Relaxed point defects in LiSiSe2 (P-1)

Each is one defect in a periodic cell, named by the atoms that it adds and removes. Nearby atoms may have rearranged, and its site needn't be the most stable one. Unless it was free, the lattice is the bulk crystal's, which may come from another functional.

One Si vacancy (Li12Se24Si11, charge +2), loosely relaxed in r2SCAN:
47
Lattice="-2.131 -6.3584 7.9698 7.3415 0.3716 7.9629 -3.6282 7.0985 7.9647" pbc="T T T"
Si 0.087 -0.956 3.921
Si 0.562 1.294 3.916
Se 1.283 -1.475 5.842
Li 3.638 0.327 5.835
Se -0.654 1.896 5.784
Li -1.156 -2.946 5.895
Si -0.108 -0.039 7.073
Se -1.831 -1.233 7.828
Se 4.998 -1.18 7.978
Se 2.926 2.03 7.965
Se -1.207 -5.984 8.707
Si 1.207 0.871 8.762
Li 2.099 3.99 9.759
Se -2.735 -4.553 9.881
Li -0.614 -2.467 9.863
Se 1.804 -1.079 9.99
Li -2.512 0.559 10.038
Li 4.181 0.594 10.03
Se -0.182 2.279 10.017
Se -2.355 5.421 10.017
Se 0.538 -4.438 11.701
Se -1.484 -1.193 11.916
Se 5.288 -1.13 11.867
Si 0.651 -0.517 11.929
Se 3.138 2.314 11.93
Si 0.992 1.736 11.953
Se 1.227 5.53 12.05
Se -3.644 2.348 12.081
Li -2.535 0.46 13.601
Li 4.087 0.625 13.831
Se 1.726 -1.09 13.907
Se -0.179 2.335 13.864
Se 4.524 5.576 13.893
Se 4.037 -4.5 13.976
Li 2.224 3.811 14.125
Li -0.563 -2.745 14.183
Si 3.056 6.949 15.042
Si 0.376 0.417 15.109
Se -1.467 -0.574 15.892
Se 3.516 2.348 16.024
Si 1.769 1.216 16.79
Li 2.592 4.282 17.716
Se 2.355 -0.759 17.975
Se 0.4 2.631 18.078
Li -1.804 0.754 18.227
Si 1.224 -0.205 19.91
Si 1.579 2.048 19.99

One Si vacancy (Li12Se24Si11, charge +4), relaxed in r2SCAN:
47
Lattice="-2.131 -6.3584 7.9698 7.3415 0.3716 7.9629 -3.6282 7.0985 7.9647" pbc="T T T"
Si 0.113 -0.812 3.849
Se 0.443 1.542 3.787
Se 1.248 -1.42 5.751
Se -0.729 1.882 5.871
Li -1.096 -3.213 6.095
Li 3.403 0.291 6.146
Si -0.149 -0.093 7.066
Se -1.868 -1.282 7.813
Se 2.888 1.992 8.084
Se 0.072 -4.641 8.169
Si 1.108 0.846 8.783
Li 2.217 4.116 9.384
Li 4.165 0.286 9.668
Li -0.571 -2.438 9.773
Se -0.458 2.206 9.905
Se 1.797 -1.062 10.002
Li -2.562 0.452 9.985
Se -2.201 5.537 10.041
Se 5.304 -0.849 11.742
Se -1.454 -1.242 11.922
Si 0.649 -0.506 11.916
Si 0.566 1.781 11.907
Se 2.581 2.928 11.906
Se 1.47 5.079 11.886
Se -3.839 2.382 11.998
Se 0.607 -4.558 12.052
Li -2.654 0.488 13.621
Se 1.816 -0.985 13.835
Se 3.81 -4.612 13.87
Se -0.454 2.276 13.9
Se 4.53 5.536 13.872
Li 4.182 0.494 14.025
Li -0.497 -2.762 14.155
Li 1.966 3.699 14.421
Si 2.952 6.901 14.987
Si 0.338 0.359 15.068
Se -1.406 -0.789 15.825
Se 1.238 5.758 15.775
Se 3.473 2.344 15.977
Si -4.882 0.822 16.508
Si 1.725 1.2 16.732
Li -2.041 1.022 17.809
Li 2.612 4.285 17.778
Se 2.442 -0.769 17.875
Se 0.268 2.552 17.993
Si 1.413 -0.244 19.844
Si 1.413 2.035 19.928

One Si vacancy (Li12Se24Si11, charge -2), loosely relaxed in r2SCAN:
47
Lattice="-2.131 -6.3584 7.9698 7.3415 0.3716 7.9629 -3.6282 7.0985 7.9647" pbc="T T T"
Si 0.192 -1.016 3.909
Si 0.296 1.284 3.881
Li 3.677 0.33 5.741
Se 1.296 -1.459 5.974
Se -0.708 1.783 5.981
Li -1.092 -3.214 6.094
Si -0.1 -0.101 7.197
Se -1.843 -1.261 7.959
Se 2.934 1.964 7.991
Se 5.536 -0.844 8.121
Si 1.245 0.797 8.838
Li -0.967 -3.084 9.734
Li 2.071 3.966 9.769
Se -0.167 2.238 10.04
Se 1.889 -1.102 10.069
Li -2.572 0.468 10.073
Li 4.588 0.689 10.122
Se -2.183 5.104 10.344
Se -3.188 -4.119 10.39
Se 0.354 -4.45 11.785
Si 0.649 -0.545 11.931
Se -3.741 2.234 11.905
Se -1.472 -1.155 11.971
Se 5.346 -1.211 11.997
Si 0.96 1.708 12.003
Se 3.074 2.345 11.98
Se 1.155 5.528 11.997
Se 3.915 -4.442 13.779
Li -2.723 0.569 13.771
Li 4.257 0.594 13.773
Se 1.775 -1.109 13.887
Se -0.275 2.247 13.895
Li -0.552 -2.932 14.041
Li 2.307 4.068 14.136
Si 0.351 0.309 15.097
Se -4.138 1.822 15.827
Se -1.374 -0.832 15.882
Se 3.454 2.328 15.936
Si 1.699 1.232 16.73
Li 2.902 4.404 17.771
Se 2.293 -0.722 17.924
Li -2.716 0.673 17.897
Se 0.327 2.68 17.93
Si 1.135 -0.171 19.866
Si 1.455 2.076 19.856
Se 2.411 -0.722 21.72
Si 1.434 1.011 23.052

One Si vacancy (Li12Se24Si11, charge -4), relaxed in r2SCAN:
47
Lattice="-2.131 -6.3584 7.9698 7.3415 0.3716 7.9629 -3.6282 7.0985 7.9647" pbc="T T T"
Si 0.116 -0.971 3.83
Si 0.339 1.294 3.774
Se 1.274 -1.475 5.826
Se -0.727 1.818 5.858
Li 4.187 0.245 6.129
Li -0.932 -3.326 6.168
Si -0.081 -0.08 7.079
Se -1.81 -1.181 7.938
Se 2.916 2.041 7.982
Se 5.041 -1.099 8.1
Si 1.245 0.819 8.765
Li -0.671 -3.221 9.507
Li 2.132 4.02 9.868
Se -3.028 -4.414 9.988
Se 1.838 -1.103 10.015
Se -0.171 2.228 10.019
Se -2.43 5.363 9.991
Li -2.633 0.49 10.079
Li 4.433 0.455 10.052
Se 0.355 -4.414 11.803
Si 0.6 -0.563 11.9
Se -3.725 2.281 11.881
Se 3.104 2.267 11.914
Se -1.527 -1.154 11.976
Se 5.3 -1.169 12.007
Si 0.975 1.676 11.988
Se 1.222 5.525 12.096
Li 4.206 0.62 13.812
Li -2.861 0.667 13.848
Se 4.008 -4.247 13.899
Se 1.748 -1.112 13.869
Se -0.266 2.216 13.872
Se 4.614 5.518 13.891
Li -0.556 -2.908 14.021
Li 2.261 4.329 14.373
Si 0.327 0.294 15.122
Se -3.431 2.225 15.795
Se -1.338 -0.935 15.906
Si 3.697 7.453 15.929
Se 3.379 2.295 15.952
Si 1.651 1.192 16.812
Li 2.523 4.425 17.735
Li -2.606 0.879 17.755
Se 2.301 -0.707 18.029
Se 0.297 2.587 18.067
Si 1.238 -0.182 20.115
Si 1.459 2.084 20.062

One Si vacancy (Li12Se24Si11, charge +1, atomic moments summing to 0.6 μB), relaxed in r2SCAN:
47
Lattice="-2.131 -6.3584 7.9698 7.3415 0.3716 7.9629 -3.6282 7.0985 7.9647" pbc="T T T"
Si 0.191 -1.075 3.887
Si 0.558 1.204 3.855
Se -0.645 1.848 5.744
Li 3.643 0.285 5.826
Li -1.22 -2.993 5.939
Se 1.309 -1.474 5.908
Si -0.106 -0.045 7.073
Se -1.836 -1.224 7.843
Se 5.072 -1.094 8.003
Se 2.911 2.045 7.969
Se -1.185 -5.668 8.56
Si 1.204 0.867 8.762
Li 2.065 4.011 9.751
Se -2.737 -4.436 9.891
Li -0.657 -2.505 9.886
Se 1.811 -1.081 9.989
Li 4.254 0.592 10.035
Se -0.171 2.276 10.028
Li -2.529 0.604 10.071
Se -2.226 5.12 10.194
Se 0.531 -4.455 11.713
Se -1.479 -1.169 11.915
Se 5.342 -1.148 11.885
Si 0.66 -0.509 11.921
Se 3.165 2.314 11.931
Si 1.02 1.741 11.957
Se 1.214 5.486 12.037
Se -3.708 2.307 12.122
Li -2.594 0.42 13.622
Li 4.169 0.606 13.787
Se 3.888 -4.469 13.871
Se 1.735 -1.097 13.893
Se -0.16 2.329 13.864
Se 4.505 5.653 13.91
Li -0.563 -2.8 14.128
Li 2.217 3.899 14.193
Si 0.38 0.398 15.101
Si 3.116 7.113 15.088
Se -1.464 -0.602 15.866
Se 3.515 2.344 16.017
Si 1.763 1.215 16.78
Li 2.713 4.355 17.727
Se 2.342 -0.746 17.987
Se 0.372 2.628 18.022
Li -2.024 0.63 18.235
Si 1.194 -0.191 19.918
Si 1.499 2.064 19.96

One Si vacancy (Li12Se24Si11, charge -1, atomic moments summing to 0.6 μB), relaxed in r2SCAN:
47
Lattice="-2.131 -6.3584 7.9698 7.3415 0.3716 7.9629 -3.6282 7.0985 7.9647" pbc="T T T"
Si 0.166 -1.052 3.896
Si 0.32 1.291 3.852
Li 3.699 0.35 5.784
Se 1.306 -1.443 5.924
Se -0.723 1.78 5.909
Li -1.115 -3.225 6.157
Si -0.101 -0.092 7.154
Se -1.835 -1.26 7.921
Se 2.922 1.989 7.977
Se 5.475 -0.839 8.115
Si 1.234 0.813 8.811
Li -0.941 -2.956 9.779
Li 2.074 3.969 9.755
Se 1.886 -1.09 10.038
Se -0.18 2.235 10.027
Li -2.555 0.478 10.055
Li 4.464 0.709 10.106
Se -3.153 -4.144 10.324
Se -2.233 5.09 10.3
Se 0.359 -4.458 11.775
Se -1.47 -1.176 11.943
Si 0.656 -0.549 11.915
Se 5.338 -1.211 11.988
Si 0.949 1.707 11.991
Se -3.701 2.249 11.974
Se 3.069 2.342 11.977
Se 1.161 5.555 11.988
Se 3.937 -4.426 13.795
Li -2.709 0.518 13.841
Li 4.203 0.6 13.807
Se 4.524 5.627 13.77
Se 1.779 -1.114 13.872
Se -0.268 2.248 13.891
Li -0.555 -2.898 14.077
Li 2.297 4.049 14.148
Si 0.372 0.318 15.091
Se -1.36 -0.826 15.873
Se -4.189 1.754 15.94
Se 3.483 2.327 15.947
Si 1.725 1.226 16.735
Li 2.826 4.364 17.714
Se 2.312 -0.719 17.939
Se 0.375 2.694 17.942
Li -2.563 0.59 17.962
Si 1.153 -0.157 19.873
Si 1.485 2.093 19.879
Si 1.399 0.988 23.069

One Si vacancy (Li12Se24Si11, charge -3, atomic moments summing to 0.6 μB), relaxed in r2SCAN:
47
Lattice="-2.131 -6.3584 7.9698 7.3415 0.3716 7.9629 -3.6282 7.0985 7.9647" pbc="T T T"
Si 0 0.001 0.007
Si 0.334 1.283 3.739
Si 0.097 -0.977 3.798
Se 1.26 -1.469 5.802
Se -0.738 1.828 5.804
Li -0.97 -3.272 6.133
Li 4.149 0.276 6.097
Si -0.107 -0.065 7.05
Se -1.824 -1.19 7.908
Se 2.903 2.031 7.966
Se 5.211 -0.977 8.109
Si 1.212 0.838 8.748
Li -0.71 -3.18 9.508
Se -3.032 -4.474 9.909
Li 2.136 4.021 9.877
Se -2.463 5.404 9.911
Se 1.811 -1.092 9.988
Se -0.187 2.238 10.031
Li -2.613 0.491 10.081
Li 4.373 0.497 10.092
Se 0.347 -4.423 11.749
Si 0.604 -0.566 11.9
Se -3.713 2.295 11.9
Se 3.098 2.278 11.924
Se -1.521 -1.167 11.967
Se 5.287 -1.182 11.989
Si 0.972 1.677 11.989
Se 1.231 5.535 12.144
Li -2.797 0.616 13.796
Li 4.188 0.618 13.81
Se 1.764 -1.127 13.857
Se -0.236 2.203 13.901
Se 4.039 -4.283 13.975
Li -0.559 -2.908 14.013
Se 4.615 5.581 13.976
Li 2.293 4.293 14.381
Si 0.365 0.273 15.14
Se -3.634 2.086 15.784
Se -1.325 -0.919 15.924
Se 3.399 2.3 15.983
Si 1.682 1.176 16.841
Li -2.563 0.841 17.795
Li 2.55 4.379 17.76
Se 2.316 -0.718 18.085
Se 0.313 2.58 18.086
Si 1.476 2.09 20.093
Si 1.246 -0.17 20.152

One Se vacancy (Li12Se23Si12, charge +2), loosely relaxed in r2SCAN:
47
Lattice="-2.131 -6.3584 7.9698 7.3415 0.3716 7.9629 -3.6282 7.0985 7.9647" pbc="T T T"
Si -0.808 0.749 3.926
Si 0.364 -1.104 3.986
Se -0.882 1.821 5.901
Se 1.326 -1.485 5.996
Li 3.812 0.033 6.101
Li -0.893 -3.366 6.385
Si -0.232 -0.095 7.135
Se -1.951 -1.301 7.825
Se 2.812 1.977 7.82
Se 5.073 -1.235 7.964
Se 0.34 -4.676 8.376
Si 1.133 0.847 8.752
Si -1.409 -5.928 8.881
Li -0.626 -2.551 9.672
Li 4.122 0.626 9.738
Li 2.118 3.974 9.746
Se 1.849 -1.072 9.942
Se -0.223 2.258 10.021
Se -2.233 5.539 10.002
Li -2.567 0.492 10.065
Se -1.377 -1.383 11.907
Se 5.367 -0.948 11.939
Si 0.691 -0.568 11.897
Si 0.967 1.693 11.935
Se 3.099 2.33 11.884
Se -3.727 2.435 12.026
Se 1.162 5.617 11.967
Li -2.623 0.62 13.802
Se 4.519 5.619 13.835
Se 1.841 -1.092 13.857
Se -0.198 2.261 13.852
Se 3.978 -4.474 13.956
Li 3.941 0.743 13.983
Li 2.196 3.885 14.125
Li -0.669 -2.696 14.18
Si 0.421 0.333 15.071
Si 3.161 7.024 15.106
Se -1.341 -0.81 15.821
Se 3.476 2.333 16.025
Si 1.718 1.215 16.792
Li 2.74 4.251 17.632
Se 4.305 -4.164 17.885
Li -1.735 0.74 17.876
Se 2.341 -0.727 17.992
Se 0.342 2.667 18.032
Si 1.182 -0.152 19.906
Si 1.5 2.101 19.975

One Se vacancy (Li12Se23Si12, charge -2), loosely relaxed in r2SCAN:
47
Lattice="-2.131 -6.3584 7.9698 7.3415 0.3716 7.9629 -3.6282 7.0985 7.9647" pbc="T T T"
Si 0.063 -0.91 3.963
Si 0.43 1.337 4.033
Li 3.757 0.201 5.775
Se 1.203 -1.489 5.908
Se -0.769 1.891 5.935
Li -1.106 -3.341 6.044
Si -0.191 -0.063 7.146
Se -1.938 -1.185 7.924
Se 4.931 -1.17 7.928
Se 0.229 -4.704 8.049
Se 2.892 1.989 8.026
Si -1.507 -5.861 8.808
Si 1.167 0.84 8.802
Li -0.618 -2.74 9.783
Li -2.687 0.724 9.942
Se 1.751 -1.109 10.025
Se -0.234 2.25 10.046
Li 1.962 4.023 9.952
Se -2.377 5.653 10.026
Se -2.885 -4.439 10.087
Li 4.229 0.491 10.053
Se -1.556 -1.206 11.948
Se -3.724 2.244 11.898
Se 3.056 2.24 11.905
Se 0.429 -4.408 11.978
Se 5.283 -1.17 11.954
Si 0.564 -0.561 11.956
Si 0.918 1.683 12.002
Se 1.214 5.558 11.978
Se 3.981 -4.611 13.742
Se 1.785 -1.117 13.848
Li -2.712 0.602 13.831
Li 4.06 0.703 13.87
Se -0.196 2.272 13.917
Se 4.508 5.633 14.01
Li 2.141 4.01 14.08
Li -0.493 -2.774 14.17
Si 3.062 7.039 15.076
Si 0.524 0.367 15.23
Se 3.448 2.501 15.812
Se -1.268 -0.8 15.911
Si 1.988 1.087 16.905
Li 2.555 4.229 17.682
Se 0.359 2.562 17.958
Li -1.855 0.854 18.073
Si 1.446 -0.648 19.685
Si 1.54 1.684 19.759

One Se vacancy (Li12Se23Si12, charge +1, atomic moments summing to 0.5 μB), loosely relaxed in r2SCAN:
47
Lattice="-2.131 -6.3584 7.9698 7.3415 0.3716 7.9629 -3.6282 7.0985 7.9647" pbc="T T T"
Se -0.823 1.739 2.05
Si -0.627 0.497 3.936
Si 0.456 -1.473 3.981
Se -0.816 1.733 5.834
Li 3.701 0.007 6.14
Se 1.353 -1.49 6.224
Li -0.881 -3.278 6.371
Si -0.209 -0.097 7.183
Se -1.974 -1.255 7.878
Se 5.072 -1.186 7.939
Se 2.807 2.011 7.876
Se 0.343 -4.61 8.345
Si -1.378 -5.923 8.828
Si 1.109 0.886 8.79
Li -0.687 -2.575 9.682
Li 4.168 0.607 9.801
Li 2.088 3.991 9.752
Se -2.225 5.529 9.752
Se 1.819 -1.046 9.969
Li -2.555 0.476 10.058
Se -0.233 2.303 10.073
Se -1.39 -1.339 11.928
Se 5.299 -0.994 11.946
Si 0.692 -0.53 11.921
Se 3.099 2.368 11.913
Se 1.115 5.648 11.945
Si 0.972 1.732 11.968
Se -3.726 2.397 12.005
Li -2.598 0.561 13.727
Se 4.478 5.649 13.805
Se 3.954 -4.417 13.903
Se 1.842 -1.076 13.865
Se -0.212 2.277 13.878
Li 4.017 0.717 13.951
Li 2.217 3.911 14.124
Li -0.737 -2.736 14.204
Si 0.425 0.346 15.076
Si 3.147 7.095 15.073
Se -1.34 -0.795 15.812
Se 3.488 2.364 16.007
Si 1.731 1.245 16.772
Li 2.766 4.349 17.628
Li -1.839 0.74 17.834
Se 2.314 -0.703 17.985
Se 0.349 2.693 17.993
Si 1.136 -0.124 19.885
Si 1.483 2.123 19.946

One Se vacancy (Li12Se23Si12, charge -1, atomic moments summing to 0.5 μB), loosely relaxed in r2SCAN:
47
Lattice="-2.131 -6.3584 7.9698 7.3415 0.3716 7.9629 -3.6282 7.0985 7.9647" pbc="T T T"
Si 0.077 -0.934 3.954
Si 0.433 1.314 4.01
Li 3.692 0.242 5.817
Se 1.23 -1.501 5.897
Se -0.758 1.87 5.925
Li -1.057 -3.281 6.114
Si -0.163 -0.078 7.141
Se -1.895 -1.219 7.925
Se 4.949 -1.213 7.877
Se 2.91 1.975 8.04
Si -1.474 -5.916 8.79
Si 1.184 0.821 8.812
Li -0.588 -2.764 9.768
Li 1.946 3.966 9.865
Se -2.861 -4.478 10.044
Se 1.784 -1.119 10.037
Li -2.572 0.671 10.005
Se -2.364 5.604 10.017
Li 4.253 0.496 10.056
Se -0.211 2.24 10.062
Se -1.538 -1.179 11.941
Se 5.291 -1.179 11.943
Se -3.725 2.296 11.925
Se 3.088 2.289 11.94
Se 1.203 5.582 11.892
Se 0.428 -4.414 11.969
Si 0.594 -0.562 11.958
Si 0.957 1.683 12.013
Se 3.965 -4.532 13.836
Li -2.695 0.603 13.819
Se 4.469 5.626 13.842
Se 1.785 -1.13 13.874
Li 4.101 0.648 13.871
Se -0.18 2.248 13.933
Li 2.178 3.948 14.08
Li -0.508 -2.817 14.151
Si 3.073 7.01 15.046
Si 0.456 0.306 15.21
Se -1.329 -0.848 15.885
Se -3.366 2.342 16
Se 3.427 2.345 15.966
Si 1.797 1.092 16.959
Li 2.58 4.283 17.695
Li -1.95 0.886 18.033
Se 0.311 2.652 17.984
Si 1.318 -0.342 19.621
Si 1.491 1.926 19.856

One interstitial Si atom (Li12Se24Si13, charge +2), relaxed in r2SCAN:
49
Lattice="-2.131 -6.3584 7.9698 7.3415 0.3716 7.9629 -3.6282 7.0985 7.9647" pbc="T T T"
Si 0.18 -0.983 3.914
Si 0.526 1.26 4.052
Li 3.63 0.197 5.799
Se 1.238 -1.622 5.863
Se -0.731 1.777 5.916
Li -0.915 -3.416 6.291
Si -0.12 -0.175 7.116
Se 2.885 1.97 7.828
Se -1.839 -1.341 7.872
Si 1.237 0.803 8.741
Si -1.344 -5.964 8.798
Li -0.529 -2.856 9.75
Li 4.232 2.738 9.787
Li 1.62 4.217 9.793
Se 2.046 -1.099 9.996
Si 4.372 0.082 10.038
Li -2.494 0.432 10.049
Se -0.138 2.191 10.033
Se -2.287 5.528 9.989
Se -2.673 -4.484 10.054
Se -1.338 -1.262 11.811
Se 5.327 -1.275 11.867
Si 0.768 -0.594 11.936
Se 0.515 -4.484 11.972
Si 1.03 1.661 11.972
Se -3.71 2.24 11.991
Se 1.121 5.484 12.017
Se 3.171 2.282 12.059
Li -2.636 0.555 13.796
Se 3.947 -4.554 13.908
Se 1.863 -1.182 13.88
Li 4.148 0.531 13.919
Se -0.152 2.197 13.878
Se 4.413 5.507 13.913
Li -0.537 -2.815 14.029
Li 2.249 3.693 14.159
Si 0.413 0.232 15.077
Si 3.108 7.009 15.12
Se -1.383 -0.885 15.743
Se 3.503 2.2 16.033
Se -3.237 2.275 16.019
Se 1.385 5.785 15.969
Si 1.736 1.083 16.782
Li 2.787 4.1 17.743
Se 2.321 -0.869 18.037
Se 0.359 2.52 18.014
Li -1.989 0.894 18.098
Si 1.134 -0.283 19.943
Si 1.509 1.963 19.958

One interstitial Si atom (Li12Se24Si13, charge +4), loosely relaxed in r2SCAN:
49
Lattice="-2.131 -6.3584 7.9698 7.3415 0.3716 7.9629 -3.6282 7.0985 7.9647" pbc="T T T"
Se -0.813 1.782 2.199
Si 0.233 -0.909 4.014
Si 0.439 1.356 4.113
Li -0.769 -3.088 5.779
Se 1.366 -1.441 5.97
Se -0.603 2.007 6.012
Li 3.86 -0.055 6.191
Si -0.103 -0.043 7.125
Se -1.982 -0.951 7.813
Se 5.174 -1.186 8.102
Se 3.021 1.85 8.102
Se 0.069 -4.161 8.342
Si 1.208 0.828 8.81
Si -1.417 -5.901 8.973
Li -2.586 0.71 9.909
Li 2.152 3.953 9.966
Se 1.895 -1.311 10.107
Se -0.177 2.208 10.056
Se -2.114 5.713 10.111
Li 4.449 0.498 10.152
Si 0.087 -2.862 10.272
Se -1.343 -1.454 11.439
Se 0.559 -4.403 11.9
Se 3.127 2.189 11.933
Se 5.466 -1.195 11.963
Si 0.736 -0.568 12.029
Si 0.976 1.701 11.996
Se -3.594 2.218 12.065
Se 1.241 5.493 12.09
Li -2.754 0.479 13.799
Li 4.052 0.737 13.911
Se -0.245 2.28 13.854
Se 4.565 5.566 13.904
Se 4.007 -4.523 13.964
Se 1.665 -1.188 14.011
Li 2.147 3.901 14.221
Li -0.542 -2.807 14.661
Si 0.331 0.405 15.149
Si 3.227 7.016 15.146
Li 4.748 -2.913 15.934
Se -1.509 -0.639 15.856
Se 3.421 2.424 16.015
Si 1.722 1.246 16.811
Li 2.756 4.3 17.818
Se 2.337 -0.735 17.978
Se 0.383 2.657 18.118
Li -1.742 0.714 18.222
Si 1.24 -0.217 19.956
Si 1.581 2.034 19.997

One interstitial Si atom (Li12Se24Si13, charge -2), loosely relaxed in r2SCAN:
49
Lattice="-2.131 -6.3584 7.9698 7.3415 0.3716 7.9629 -3.6282 7.0985 7.9647" pbc="T T T"
Si 0.18 -0.921 4.002
Si 0.417 1.35 4.054
Li 4.019 0.491 5.902
Se -0.755 1.953 5.993
Se 1.209 -1.387 6.05
Li -1.17 -3.099 6.217
Si -0.169 0.03 7.212
Se 0.266 -4.541 7.953
Se -1.911 -1.105 7.985
Se 2.954 2.028 8.106
Si 1.207 0.889 8.857
Se -2.49 4.354 8.881
Si -1.278 -5.822 8.96
Li -0.609 -2.703 9.788
Li 1.999 4.095 9.817
Se 1.798 -1.076 10.047
Li 4.426 0.585 10.005
Se -2.822 -4.366 10.059
Li -2.698 0.596 10.067
Se -0.166 2.302 10.113
Si -1.817 5.987 10.377
Se -1.549 -1.092 11.927
Se 5.33 -1.057 11.9
Si 0.59 -0.535 11.945
Se -3.745 2.359 11.905
Se 1.163 5.646 11.949
Se 0.406 -4.276 12.042
Si 0.976 1.704 12.026
Se 3.093 2.337 11.991
Se 4.61 5.51 13.676
Se 3.944 -4.145 13.837
Li 4.11 0.542 13.783
Li -2.785 0.757 13.844
Se 1.705 -1.122 13.894
Se -0.267 2.28 13.886
Li 2.125 3.918 14.034
Li -0.55 -2.795 14.153
Si 0.272 0.31 15.098
Si 3.596 6.275 15.658
Se -1.48 -0.807 15.825
Se 3.285 2.18 15.815
Se 1.416 5.846 15.817
Si 1.593 1.172 16.76
Li 2.476 4.276 17.818
Se 2.273 -0.693 17.999
Se 0.299 2.655 18.003
Li -1.932 1.2 18.096
Si 1.157 -0.072 19.953
Si 1.428 2.186 20.061

One interstitial Si atom (Li12Se24Si13, charge -4), loosely relaxed in r2SCAN:
49
Lattice="-2.131 -6.3584 7.9698 7.3415 0.3716 7.9629 -3.6282 7.0985 7.9647" pbc="T T T"
Si 0.076 -0.523 3.932
Si 0.514 1.792 3.906
Li -1.04 -3.3 5.926
Se 1.15 -1.383 5.853
Se -0.819 1.927 5.956
Li 3.823 0.493 6.611
Si -0.176 0.039 7.13
Se -1.887 -1.154 7.931
Se 2.725 2.37 8.001
Si -1.576 -5.968 8.617
Si 1.195 0.944 8.738
Li -1.189 -3.065 9.552
Se 2.206 -0.813 9.593
Li 1.996 3.99 9.854
Se -2.36 5.75 10.047
Li -2.513 0.482 10.151
Li 4.283 0.533 10.216
Se -0.214 2.087 10.234
Se 3.238 -3.914 10.323
Si 1.063 -3.128 11.002
Se -3.818 2.294 11.801
Se 5.372 -1.089 11.911
Se 1.242 5.383 11.863
Si 1.07 1.269 12.007
Se 3.125 2.159 12.005
Si 0.81 -1.055 12.12
Se -1.489 -1.089 12.225
Se 0.662 -4.916 12.494
Se 4.564 5.521 13.622
Se 4.045 -4.669 13.713
Li -2.598 0.706 13.844
Li 4.117 0.589 13.926
Se -0.082 2.127 13.879
Li 2.206 3.74 14.003
Li -0.886 -2.629 14.343
Se 1.861 -1.085 14.274
Si 3.154 6.883 14.858
Si 0.493 0.408 15.381
Se 1.46 5.676 15.669
Se -3.474 2.353 15.882
Se 3.502 2.374 16.004
Se -1.363 -0.656 16.058
Si 1.859 1.265 17.077
Se 4.054 -4.354 17.321
Li 2.77 4.437 17.782
Se 2.483 -0.949 17.891
Li -2.015 0.887 18.194
Si 1.349 1.993 19.378
Si 1.22 -0.273 19.697

One interstitial Si atom (Li12Se24Si13, charge +3, atomic moments summing to 0.6 μB), loosely relaxed in r2SCAN:
49
Lattice="-2.131 -6.3584 7.9698 7.3415 0.3716 7.9629 -3.6282 7.0985 7.9647" pbc="T T T"
Si 0.173 -1.015 3.92
Si 0.483 1.23 4.079
Li 3.61 0.166 5.755
Se 1.212 -1.661 5.868
Se -0.741 1.767 5.947
Li -0.922 -3.435 6.36
Si -0.128 -0.199 7.123
Se -1.851 -1.342 7.903
Se 2.959 1.894 7.862
Se 5.001 -1.215 8.116
Si 1.249 0.776 8.731
Si -1.343 -6.001 8.812
Li 4.275 3.024 9.647
Li -0.59 -2.904 9.771
Li 1.582 4.249 9.757
Se 2.104 -1.09 10.006
Li -2.48 0.474 10.047
Se -0.115 2.192 10
Se -2.291 5.495 10.002
Se -2.798 -4.628 10.068
Si 4.331 0.123 10.133
Se -1.326 -1.258 11.787
Se 5.281 -1.24 11.865
Si 0.78 -0.613 11.936
Si 1.057 1.639 11.913
Se 3.276 2.132 11.863
Se 0.462 -4.486 11.967
Se -3.743 2.29 12.016
Se 1.149 5.417 12.03
Li -2.638 0.598 13.806
Se -0.05 2.233 13.84
Se 3.91 -4.553 13.913
Se 1.892 -1.178 13.875
Se 4.391 5.496 13.934
Li -0.516 -2.812 14.01
Li 4.153 0.515 13.989
Li 2.301 3.653 14.104
Si 0.439 0.243 15.057
Si 3.101 7.027 15.122
Se -1.374 -0.868 15.691
Se 3.492 2.232 16.016
Se -3.251 2.285 16.081
Si 1.728 1.115 16.781
Li 2.783 4.095 17.749
Se 0.331 2.522 18.022
Se 2.369 -0.799 18.056
Li -1.988 0.87 18.113
Si 1.141 -0.271 19.955
Si 1.484 1.982 19.968

One interstitial Si atom (Li12Se24Si13, charge -1, atomic moments summing to 0.5 μB), loosely relaxed in r2SCAN:
49
Lattice="-2.131 -6.3584 7.9698 7.3415 0.3716 7.9629 -3.6282 7.0985 7.9647" pbc="T T T"
Si 0.439 1.37 4.037
Si 0.213 -0.906 4.096
Li 4.01 0.497 5.948
Se -0.736 1.964 5.97
Se 1.272 -1.366 6.081
Li -1.19 -3.112 6.177
Si -0.163 0.042 7.219
Se 0.304 -4.486 7.909
Se -1.906 -1.116 7.953
Se 2.951 2.028 8.091
Si -1.264 -5.739 8.851
Si 1.213 0.891 8.867
Se -2.459 4.351 8.899
Li -0.592 -2.661 9.773
Li 1.987 4.072 9.815
Se -2.806 -4.384 10.036
Li 4.409 0.6 10.014
Se 1.813 -1.075 10.052
Li -2.693 0.548 10.08
Se -0.17 2.287 10.12
Si -1.949 6.045 10.311
Se -1.535 -1.133 11.945
Se 5.404 -1.102 11.897
Se -3.758 2.307 11.911
Se 0.441 -4.324 11.983
Si 0.599 -0.542 11.956
Si 0.983 1.698 12.027
Se 3.1 2.334 11.988
Se 1.056 5.656 11.976
Se 4.536 5.461 13.651
Li 4.095 0.55 13.806
Li -2.748 0.715 13.8
Se 3.948 -4.16 13.876
Se 1.7 -1.124 13.914
Se -0.257 2.292 13.88
Li 2.112 3.876 14.078
Li -0.54 -2.806 14.173
Si 0.281 0.338 15.105
Si 3.614 6.273 15.634
Se 3.306 2.183 15.848
Se -1.488 -0.751 15.866
Se 1.447 5.85 15.872
Si 1.595 1.185 16.778
Li 2.476 4.248 17.845
Se 2.208 -0.706 18.013
Li -1.906 1.258 17.983
Se 0.299 2.676 18.016
Si 1.066 -0.076 19.942
Si 1.406 2.173 20.079
